Relaxed crystal structures

LaTh4As5 (C2/m), relaxed in r2SCAN:
{"group": "C2/m", "cell": {"a": 14.18, "b": 4.275, "c": 10.449, "beta": 119.44}, "sites": [["La", "2a", 0, 0, 0], ["Th", "4i", 0.2014, 0, 0.7985], ["Th", "4i", 0.4016, 0, 0.6013], ["As", "2c", 0, 0, 0.5], ["As", "4i", 0.2012, 0, 0.3041], ["As", "4i", 0.3963, 0, 0.1018]]}

Pb3As2 (R-3m), relaxed in r2SCAN:
{"group": "R-3m", "cell": {"a": 4.302, "c": 27.627}, "sites": [["Pb", "3a", 0, 0, 0], ["Pb", "6c", 0, 0, 0.2154], ["As", "6c", 0, 0, 0.399]]}

La5AsTe4 (I4/mmm), relaxed in r2SCAN:
{"group": "I4/mmm", "cell": {"a": 4.541, "c": 32.342}, "sites": [["La", "2a", 0, 0, 0], ["La", "4e", 0, 0, 0.2034], ["La", "4e", 0, 0, 0.4078], ["As", "2b", 0, 0, 0.5], ["Te", "4e", 0, 0, 0.1009], ["Te", "4e", 0, 0, 0.3041]]}

La5AsTe4 (Immm), relaxed in r2SCAN:
{"group": "Immm", "cell": {"a": 4.516, "b": 6.437, "c": 22.916}, "sites": [["La", "2a", 0, 0, 0], ["La", "4i", 0, 0, 0.2019], ["La", "4i", 0, 0, 0.41], ["As", "2d", 0.5, 0, 0.5], ["Te", "4j", 0.5, 0, 0.1009], ["Te", "4j", 0.5, 0, 0.3041]]}
